Relaxed crystal structures

VOF (Pca21), relaxed in r2SCAN+U:
{"group": "Pca2_1", "cell": {"a": 5.533, "b": 4.561, "c": 5.197}, "sites": [["V", "4a", 0.899, 0.7875, 0.25], ["O", "4a", 0.1334, 0.0252, 0.4072], ["F", "4a", 0.1251, 0.4816, 0.0839]]}

VOF (Pmn21), relaxed in PBE+U:
{"group": "Pmn2_1", "cell": {"a": 3.123, "b": 4.68, "c": 4.678}, "sites": [["V", "2a", 0, 0.7888, 0], ["O", "2a", 0, 0.0484, 0.3045], ["F", "2a", 0, 0.4481, 0.7029]]}

VOF (P41212), relaxed in r2SCAN+U:
{"group": "P4_12_12", "cell": {"a": 4.639, "c": 6.125}, "sites": [["V", "4a", 0.0303, 0.0303, 0], ["O", "4a", 0.3181, 0.3181, 0], ["F", "4a", 0.7095, 0.7095, 0]]}

VOF (P21/c), relaxed in r2SCAN+U:
{"group": "P2_1/c", "cell": {"a": 6.218, "b": 4.627, "c": 5.585, "beta": 124.58}, "sites": [["V", "4e", 0.2237, 0.0199, 0.9719], ["O", "4e", 0.0964, 0.1933, 0.1927], ["F", "4e", 0.4025, 0.6941, 0.2927]]}
